Relaxed crystal structures

Cu23Ag24P (P4mm), no spin, relaxed in r2SCAN:
{"group": "P4mm", "cell": {"a": 5.797, "c": 20.621}, "sites": [["P", "1a", 0, 0, 0.155], ["Cu", "1b", 0.5, 0.5, 0.1654], ["Cu", "2c", 0.5, 0, 0.166], ["Cu", "1a", 0, 0, 0.0288], ["Cu", "1b", 0.5, 0.5, 0.0354], ["Cu", "2c", 0.5, 0, 0.0318], ["Cu", "1a", 0, 0, 0.902], ["Cu", "1b", 0.5, 0.5, 0.8964], ["Cu", "2c", 0.5, 0, 0.8993], ["Ag", "1a", 0, 0, 0.3518], ["Ag", "1b", 0.5, 0.5, 0.3509], ["Ag", "2c", 0.5, 0, 0.3506], ["Ag", "1a", 0, 0, 0.55], ["Ag", "1b", 0.5, 0.5, 0.5501], ["Ag", "2c", 0.5, 0, 0.5499], ["Ag", "1a", 0, 0, 0.748], ["Ag", "1b", 0.5, 0.5, 0.7504], ["Ag", "2c", 0.5, 0, 0.749], ["Cu", "4d", 0.2556, 0.2556, 0.9655], ["Cu", "4d", 0.246, 0.246, 0.8332], ["Cu", "4d", 0.2484, 0.2484, 0.0993], ["Ag", "4d", 0.2505, 0.2505, 0.6494], ["Ag", "4d", 0.2502, 0.2502, 0.4505], ["Ag", "4d", 0.2507, 0.2507, 0.2512]]}
